Relaxed structures: P6222 NbSi2(0001) on Pm-3m BaSnO3(100)

5 cells of NbSi2(0001) on 6 of BaSnO3(100), with [1-100] along [010]; the film is strained by +3.4% and −0.5% in the plane and −0.4% along its normal. The learned potential PET-MAD placed the film on the substrate, for up to three pairs of terminations. DFT then relaxed up to 6 Å on each side of the interface, with the rest of the substrate held and the rest of the film rigid, and the same atoms of each slab alone.

The interface (30 Ba, 30 Nb, 90 O, 60 Si and 30 Sn atoms), relaxed in r2SCAN+rVV10:
240
Lattice="-8.2465 0 0 -4.1233 -12.3698 0 0 0 46.08" pbc="T T F"
O -10.311 -10.31 7.123
O -6.188 -10.31 7.123
O -6.188 -6.186 7.123
O -2.065 -6.186 7.123
O -6.188 -2.063 7.123
O -2.065 -2.063 7.123
Ba -8.245 -8.248 7.247
Ba -4.122 -8.248 7.247
Ba -8.245 -4.125 7.247
Ba -4.122 -4.125 7.247
Ba -8.245 -0.001 7.247
Ba -4.122 -0.001 7.247
Sn -10.309 -10.31 9.162
O -8.246 -10.31 9.183
Sn -6.186 -10.31 9.162
O -4.123 -10.31 9.183
O -10.308 -8.248 9.184
O -6.184 -8.248 9.184
O -8.246 -6.187 9.183
Sn -6.186 -6.187 9.162
O -4.123 -6.187 9.183
Sn -2.063 -6.187 9.162
O -6.184 -4.125 9.184
O -2.061 -4.125 9.184
O -8.246 -2.063 9.183
Sn -6.186 -2.064 9.162
O -4.123 -2.063 9.183
Sn -2.063 -2.064 9.162
O -6.184 -0.002 9.184
O -2.061 -0.002 9.184
O -10.309 -10.308 11.233
O -6.186 -10.308 11.233
O -6.186 -6.185 11.233
O -2.063 -6.185 11.233
O -6.186 -2.061 11.233
O -2.063 -2.061 11.233
Ba -8.249 -8.249 11.262
Ba -4.126 -8.249 11.262
Ba -8.249 -4.126 11.262
Ba -4.126 -4.126 11.262
Ba -4.126 -0.003 11.262
Ba -0.003 -0.003 11.262
Sn -10.308 -10.308 13.296
O -8.246 -10.308 13.296
Sn -6.185 -10.308 13.296
O -4.123 -10.308 13.296
O -10.308 -8.246 13.296
O -6.185 -8.246 13.296
O -8.246 -6.185 13.296
Sn -6.185 -6.185 13.296
O -4.123 -6.185 13.296
Sn -2.062 -6.185 13.296
O -6.185 -4.123 13.296
O -2.062 -4.123 13.296
O -8.246 -2.062 13.296
Sn -6.185 -2.062 13.296
O -4.123 -2.062 13.296
Sn -2.062 -2.062 13.296
O -6.185 0 13.296
O -2.062 0 13.296
O -10.308 -10.308 15.358
O -6.185 -10.308 15.358
Ba -8.246 -8.246 15.358
Ba -4.123 -8.246 15.358
O -6.185 -6.185 15.358
O -2.062 -6.185 15.358
Ba -8.246 -4.123 15.358
Ba -4.123 -4.123 15.358
O -6.185 -2.062 15.358
O -2.062 -2.062 15.358
Ba -4.123 0 15.358
Ba 0 0 15.358
Sn -10.308 -10.308 17.419
O -8.246 -10.308 17.419
Sn -6.185 -10.308 17.419
O -4.123 -10.308 17.419
O -10.308 -8.246 17.419
O -6.185 -8.246 17.419
O -8.246 -6.185 17.419
Sn -6.185 -6.185 17.419
O -4.123 -6.185 17.419
Sn -2.062 -6.185 17.419
O -6.185 -4.123 17.419
O -2.062 -4.123 17.419
O -8.246 -2.062 17.419
Sn -6.185 -2.062 17.419
O -4.123 -2.062 17.419
Sn -2.062 -2.062 17.419
O -6.185 0 17.419
O -2.062 0 17.419
O -10.308 -10.308 19.481
O -6.185 -10.308 19.481
Ba -8.246 -8.246 19.481
Ba -4.123 -8.246 19.481
O -6.185 -6.185 19.481
O -2.062 -6.185 19.481
Ba -8.246 -4.123 19.481
Ba -4.123 -4.123 19.481
O -6.185 -2.062 19.481
O -2.062 -2.062 19.481
Ba -4.123 0 19.481
Ba 0 0 19.481
O -2.057 -0.012 21.432
Sn -10.308 -10.319 21.519
O -8.24 -10.304 21.503
Sn -6.183 -10.345 21.54
O -10.33 -8.253 21.47
O -6.18 -4.128 21.527
O -8.227 -2.084 21.497
Sn -6.181 -2.061 21.531
Sn -2.038 -2.051 21.548
O -4.128 -10.325 21.614
O -6.17 -8.257 21.637
O -8.257 -6.192 21.572
Sn -6.203 -6.183 21.57
O -4.149 -6.204 21.587
Sn -2.078 -6.19 21.563
O -2.057 -4.13 21.627
O -4.114 -2.074 21.607
O -6.181 -0.009 21.573
Ba -8.292 -8.26 23.429
Ba -8.2 -4.026 23.543
Ba -4.101 -0.043 23.513
O -6.264 -10.659 23.63
O -10.244 -10.296 23.601
Ba -4.083 -8.265 23.554
Ba -4.184 -4.164 23.559
O -6.304 -2.063 23.648
O -1.836 -1.826 23.601
O -10.368 -6.41 23.671
Ba -8.201 -0.002 23.662
O -6.306 -5.985 23.773
O -6.231 -8.385 24.949
O -2.03 -4.147 25.049
O -4.035 -2.071 25.132
Sn -6.103 -10.248 25.628
Sn -2.076 -2.184 25.642
O -4.092 -10.272 25.75
Sn -10.266 -10.167 25.708
Sn -10.197 -5.994 25.744
Sn -5.994 -1.93 25.707
O -8.625 -7.266 25.84
Sn -6.387 -6.516 25.814
O -9.821 -12.216 25.856
O -8.181 -2.172 25.859
O -6.094 -12.335 26.043
O -5.062 -4.808 26.119
O -3.558 -7.195 26.161
O -8.004 -10.403 26.64
O -7.758 -5.218 26.892
Si -6.085 -12.243 27.82
Si -3.413 -7.499 27.837
Nb -8.948 -12.069 28
Nb -4.705 -4.377 27.954
Si -7.375 -9.767 28.129
Si -6.148 -7.665 28.084
Nb -8.826 -7.055 28.102
Nb -8.835 -2.189 28.096
Nb -4.683 -9.872 28.16
Si -10.326 -9.435 28.248
Si -2.081 -4.539 28.211
Si -3.334 -2.073 28.201
Si -11.622 -12.289 28.254
Si -7.395 -4.361 28.257
Si -6.169 -2.116 28.262
Nb -4.725 -7.159 30.205
Si -10.276 -7.05 30.241
Si -7.487 -12.199 30.285
Si -10.257 -12.027 30.3
Nb -8.85 -9.629 30.28
Si -6.112 -9.591 30.325
Si -7.475 -7.205 30.255
Si -3.369 -4.754 30.291
Nb -8.866 -4.688 30.323
Si -6.052 -4.663 30.274
Si -2.035 -2.114 30.314
Nb -4.777 -12.134 30.36
Si -3.361 -9.746 30.351
Si -7.546 -2.289 30.382
Nb -4.754 -2.213 30.365
Si -9.622 -10.865 32.478
Nb -6.821 -10.869 32.487
Si -3.995 -10.875 32.5
Nb -10.933 -8.388 32.464
Si -8.116 -8.383 32.466
Si -5.5 -8.384 32.454
Si -9.642 -5.939 32.475
Nb -6.809 -5.927 32.454
Si -4.008 -5.94 32.467
Si -8.126 -3.464 32.503
Si -5.519 -3.46 32.493
Nb -2.704 -3.45 32.477
Nb -6.819 -0.967 32.485
Si -1.408 -0.98 32.508
Si -3.99 -0.942 32.486
Si -6.153 -12.168 34.659
Nb -8.877 -12.106 34.652
Si -11.6 -12.046 34.662
Si -10.276 -9.694 34.659
Si -7.477 -9.572 34.662
Nb -4.754 -9.632 34.652
Nb -8.877 -7.158 34.652
Si -6.153 -7.22 34.659
Si -3.354 -7.098 34.662
Nb -4.754 -4.684 34.652
Si -2.03 -4.746 34.659
Si -7.477 -4.624 34.662
Si -6.153 -2.272 34.659
Nb -8.877 -2.21 34.652
Si -3.354 -2.15 34.662
Si -7.469 -12.173 36.827
Nb -4.755 -12.106 36.849
Si -10.285 -12.04 36.823
Si -3.346 -9.699 36.827
Nb -8.878 -9.632 36.849
Si -6.162 -9.566 36.823
Si -7.469 -7.225 36.827
Nb -4.755 -7.158 36.849
Si -10.285 -7.092 36.823
Si -3.346 -4.751 36.827
Nb -8.878 -4.684 36.849
Si -6.162 -4.618 36.823
Si -7.469 -2.277 36.827
Nb -4.755 -2.21 36.849
Si -2.038 -2.144 36.823
Nb -6.809 -10.866 38.909
Nb -10.932 -8.392 38.909
Nb -6.809 -5.918 38.909
Nb -2.685 -3.444 38.909
Nb -6.809 -0.97 38.909
Si -9.591 -10.976 38.998
Si -4.029 -10.761 39
Si -5.468 -8.502 38.998
Si -8.152 -8.287 39
Si -9.591 -6.029 38.998
Si -4.029 -5.813 39
Si -5.468 -3.555 38.998
Si -8.152 -3.34 39
Si -1.344 -1.081 38.998
Si -4.029 -0.865 39

The strained slab of P6222 NbSi2(0001) alone (30 Nb and 60 Si atoms), relaxed in r2SCAN+rVV10:
90
Lattice="-8.2465 0 0 -4.1233 -12.3698 0 0 0 24" pbc="T T F"
Si -10.149 -9.559 6.484
Si -7.522 -9.563 6.505
Si -3.392 -7.49 6.485
Si -6.024 -7.438 6.503
Si -7.487 -4.664 6.548
Si -1.958 -4.559 6.521
Si -3.369 -2.36 6.488
Si -6.054 -2.269 6.497
Si -7.456 -0.073 6.522
Si -1.925 -0.02 6.541
Nb -8.821 -12.183 6.557
Nb -4.73 -9.823 6.591
Nb -8.829 -7.202 6.591
Nb -4.712 -4.842 6.558
Nb -8.824 -2.324 6.628
Si -7.435 -12.301 8.694
Si -10.226 -12.121 8.693
Si -3.3 -9.855 8.696
Si -6.122 -9.677 8.703
Si -7.424 -7.345 8.702
Si -10.246 -7.168 8.698
Si -3.311 -4.904 8.693
Si -6.104 -4.721 8.694
Si -7.412 -2.42 8.72
Si -2.001 -2.234 8.716
Nb -4.704 -12.231 8.785
Nb -8.838 -9.728 8.773
Nb -4.707 -7.292 8.771
Nb -8.835 -4.794 8.786
Nb -4.706 -2.33 8.769
Si -9.583 -11.004 10.906
Nb -6.771 -10.988 10.898
Si -3.949 -10.965 10.911
Nb -10.895 -8.512 10.898
Si -8.074 -8.484 10.907
Si -5.467 -8.539 10.906
Si -9.591 -6.058 10.911
Nb -6.77 -6.034 10.898
Si -3.958 -6.019 10.907
Si -5.462 -3.586 10.904
Nb -2.651 -3.566 10.9
Si -8.071 -3.543 10.914
Nb -6.765 -1.086 10.9
Si -3.954 -1.066 10.904
Si -1.345 -1.111 10.913
Si -6.107 -12.284 13.088
Si -11.555 -12.162 13.091
Nb -8.832 -12.222 13.081
Si -10.231 -9.81 13.088
Si -7.432 -9.688 13.091
Nb -4.709 -9.748 13.081
Nb -8.832 -7.274 13.081
Si -6.107 -7.336 13.088
Si -3.309 -7.214 13.091
Si -1.984 -4.862 13.088
Nb -4.709 -4.8 13.081
Si -7.432 -4.74 13.091
Si -6.107 -2.388 13.088
Nb -8.832 -2.326 13.081
Si -3.309 -2.266 13.091
Si -7.424 -12.289 15.256
Si -10.24 -12.156 15.252
Nb -4.71 -12.222 15.278
Si -3.301 -9.815 15.256
Nb -8.833 -9.748 15.278
Si -6.116 -9.682 15.252
Si -7.424 -7.341 15.256
Nb -4.71 -7.274 15.278
Si -10.24 -7.208 15.252
Si -3.301 -4.867 15.256
Nb -8.833 -4.8 15.278
Si -6.116 -4.734 15.252
Si -7.424 -2.393 15.256
Nb -4.71 -2.326 15.278
Si -1.993 -2.26 15.252
Nb -6.763 -10.982 17.338
Nb -10.886 -8.508 17.338
Nb -6.763 -6.034 17.338
Nb -2.64 -3.56 17.338
Nb -6.763 -1.086 17.338
Si -9.546 -11.092 17.428
Si -3.984 -10.877 17.43
Si -5.422 -8.619 17.428
Si -8.107 -8.403 17.43
Si -9.546 -6.145 17.428
Si -3.984 -5.929 17.43
Si -5.422 -3.671 17.428
Si -8.107 -3.456 17.43
Si -1.299 -1.197 17.428
Si -3.984 -0.982 17.43

The interface (30 Ba, 30 Nb, 90 O, 60 Si and 30 Sn atoms), relaxed in r2SCAN+rVV10:
240
Lattice="-8.2465 0 0 -4.1233 -12.3698 0 0 0 46.08" pbc="T T F"
Sn -10.31 -10.309 6.815
O -8.248 -10.311 6.796
Sn -6.187 -10.309 6.815
O -4.124 -10.311 6.796
O -10.306 -8.248 6.796
O -6.182 -8.248 6.796
O -8.248 -6.188 6.796
Sn -6.187 -6.186 6.815
O -4.124 -6.188 6.796
Sn -2.063 -6.186 6.815
O -6.182 -4.125 6.796
O -2.059 -4.125 6.796
O -8.248 -2.064 6.796
Sn -6.187 -2.063 6.815
O -4.124 -2.064 6.796
Sn -2.063 -2.063 6.815
O -6.182 -0.002 6.796
O -2.059 -0.002 6.796
O -10.308 -10.309 8.841
O -6.185 -10.309 8.841
Ba -8.248 -8.25 8.788
Ba -4.125 -8.25 8.788
O -6.185 -6.186 8.841
O -2.062 -6.186 8.841
Ba -8.248 -4.127 8.788
Ba -4.125 -4.127 8.788
O -6.185 -2.063 8.841
O -2.062 -2.063 8.841
Ba -4.125 -0.003 8.788
Ba -0.002 -0.003 8.788
Sn -10.307 -10.31 10.903
O -8.246 -10.309 10.897
Sn -6.184 -10.31 10.903
O -4.122 -10.309 10.897
O -10.306 -8.248 10.898
O -6.183 -8.248 10.898
Sn -10.307 -6.187 10.903
O -8.246 -6.185 10.897
Sn -6.184 -6.187 10.903
O -4.122 -6.185 10.897
O -6.183 -4.125 10.898
O -2.059 -4.125 10.898
O -8.246 -2.062 10.897
Sn -6.184 -2.063 10.903
O -4.122 -2.062 10.897
Sn -2.061 -2.063 10.903
O -6.183 -0.002 10.898
O -2.059 -0.002 10.898
O -10.308 -10.308 12.958
O -6.185 -10.308 12.958
Ba -8.246 -8.246 12.958
Ba -4.123 -8.246 12.958
O -6.185 -6.185 12.958
O -2.062 -6.185 12.958
Ba -8.246 -4.123 12.958
Ba -4.123 -4.123 12.958
O -6.185 -2.062 12.958
O -2.062 -2.062 12.958
Ba -4.123 0 12.958
Ba 0 0 12.958
Sn -10.308 -10.308 15.019
O -8.246 -10.308 15.019
Sn -6.185 -10.308 15.019
O -4.123 -10.308 15.019
O -10.308 -8.246 15.019
O -6.185 -8.246 15.019
O -8.246 -6.185 15.019
Sn -6.185 -6.185 15.019
O -4.123 -6.185 15.019
Sn -2.062 -6.185 15.019
O -6.185 -4.123 15.019
O -2.062 -4.123 15.019
O -8.246 -2.062 15.019
Sn -6.185 -2.062 15.019
O -4.123 -2.062 15.019
Sn -2.062 -2.062 15.019
O -6.185 0 15.019
O -2.062 0 15.019
O -10.308 -10.308 17.081
O -6.185 -10.308 17.081
Ba -8.246 -8.246 17.081
Ba -4.123 -8.246 17.081
O -6.185 -6.185 17.081
O -2.062 -6.185 17.081
Ba -8.246 -4.123 17.081
Ba -4.123 -4.123 17.081
O -6.185 -2.062 17.081
O -2.062 -2.062 17.081
Ba -4.123 0 17.081
Ba 0 0 17.081
Sn -10.308 -10.308 19.143
O -8.246 -10.308 19.143
Sn -6.185 -10.308 19.143
O -4.123 -10.308 19.143
O -10.308 -8.246 19.143
O -6.185 -8.246 19.143
O -8.246 -6.185 19.143
Sn -6.185 -6.185 19.143
O -4.123 -6.185 19.143
Sn -2.062 -6.185 19.143
O -6.185 -4.123 19.143
O -2.062 -4.123 19.143
O -8.246 -2.062 19.143
Sn -6.185 -2.062 19.143
O -4.123 -2.062 19.143
Sn -2.062 -2.062 19.143
O -6.185 0 19.143
O -2.062 0 19.143
O -10.309 -10.354 21.238
O -6.184 -10.252 21.202
Ba -8.288 -8.246 21.167
Ba -4.082 -8.246 21.167
O -6.185 -6.184 21.227
O -2.062 -6.186 21.198
Ba -8.287 -4.124 21.166
Ba -4.083 -4.123 21.166
O -6.185 -2.118 21.202
O -2.062 -2.014 21.237
Ba -4.124 0.001 21.185
Ba 0 0 21.185
O -10.31 -8.232 23.144
O -2.061 -4.135 23.137
Sn -6.184 -10.299 23.207
Sn -6.186 -2.072 23.207
O -6.185 -12.347 23.338
Sn -10.309 -10.288 23.331
O -8.204 -6.186 23.337
Sn -6.185 -6.185 23.254
O -4.166 -6.181 23.339
Sn -2.062 -6.183 23.259
Sn -2.062 -2.081 23.327
O -6.186 -0.023 23.34
O -8.206 -10.292 23.361
O -4.165 -10.293 23.365
O -8.205 -2.078 23.361
O -4.166 -2.079 23.36
O -6.183 -8.247 23.602
O -6.187 -4.122 23.605
O -10.307 -10.123 25.332
O -2.061 -6.179 25.254
O -2.062 -2.246 25.325
Ba -4.128 -0.003 25.332
Ba -0.001 -0.004 25.339
Ba -8.363 -8.2 25.361
Ba -4.001 -8.193 25.366
Ba -8.365 -4.171 25.368
Ba -4.009 -4.164 25.364
O -6.19 -6.196 26.114
O -6.191 -10.939 26.3
O -6.188 -1.476 26.283
Nb -6.189 -6.207 28.012
Nb -6.185 -11.171 28.165
Nb -6.193 -1.268 28.153
Si -9.023 -6.241 28.38
Si -3.359 -6.189 28.382
Si -8.983 -11.203 28.479
Si -11.649 -11.134 28.486
Si -7.549 -8.557 28.529
Si -4.835 -8.616 28.531
Si -7.545 -3.793 28.537
Si -4.834 -3.848 28.53
Si -0.73 -1.298 28.479
Si -3.394 -1.233 28.473
Nb -10.31 -8.708 28.597
Nb -2.068 -3.723 28.605
Si -4.809 -11.235 30.613
Si -7.574 -11.09 30.613
Si -4.812 -6.27 30.582
Si -7.567 -6.162 30.582
Si -4.804 -1.342 30.613
Si -7.569 -1.198 30.611
Nb -10.315 -11.16 30.716
Si -8.9 -8.777 30.663
Nb -6.189 -8.681 30.719
Si -3.473 -8.601 30.664
Nb -10.313 -6.215 30.678
Si -8.905 -3.832 30.669
Nb -6.189 -3.753 30.723
Si -3.479 -3.657 30.666
Nb -2.063 -1.275 30.714
Nb -4.125 -9.929 32.832
Nb -8.247 -7.453 32.832
Si -2.826 -7.454 32.843
Si -5.418 -7.433 32.846
Si -9.552 -4.98 32.845
Si -6.961 -5 32.847
Nb -4.132 -4.979 32.833
Nb -8.254 -2.502 32.834
Si -6.954 -0.047 32.846
Nb -4.128 -0.031 32.821
Si -1.302 -0.017 32.846
Si -9.547 -9.917 32.853
Si -6.952 -9.94 32.85
Si -5.426 -2.492 32.851
Si -2.831 -2.515 32.852
Si -11.711 -11.226 35.022
Nb -6.189 -11.164 35.016
Si -8.913 -11.104 35.025
Si -7.588 -8.752 35.022
Nb -10.313 -8.69 35.016
Si -4.789 -8.63 35.025
Si -3.465 -6.278 35.022
Si -8.913 -6.156 35.025
Nb -6.189 -6.216 35.016
Si -7.588 -3.804 35.022
Si -4.789 -3.682 35.025
Nb -2.066 -3.742 35.016
Nb -6.189 -1.268 35.016
Si -3.465 -1.33 35.022
Si -0.666 -1.208 35.025
Nb -10.314 -11.164 37.213
Si -4.782 -11.231 37.19
Si -7.597 -11.098 37.187
Si -8.905 -8.757 37.19
Nb -6.191 -8.69 37.213
Si -3.474 -8.624 37.187
Si -4.782 -6.283 37.19
Nb -10.314 -6.216 37.213
Si -7.597 -6.15 37.187
Si -8.905 -3.809 37.19
Nb -6.191 -3.742 37.213
Si -3.474 -3.676 37.187
Si -4.782 -1.335 37.19
Nb -2.067 -1.268 37.213
Si -7.597 -1.202 37.187
Nb -4.121 -9.924 39.273
Nb -8.244 -7.45 39.273
Nb -4.121 -4.976 39.273
Nb -8.244 -2.502 39.273
Nb -4.121 -0.028 39.273
Si -5.465 -12.293 39.364
Si -6.903 -10.034 39.362
Si -9.588 -9.819 39.364
Si -2.78 -7.561 39.362
Si -5.465 -7.346 39.364
Si -6.903 -5.087 39.362
Si -9.588 -4.872 39.364
Si -2.78 -2.613 39.362
Si -5.465 -2.398 39.364
Si -6.903 -0.139 39.362
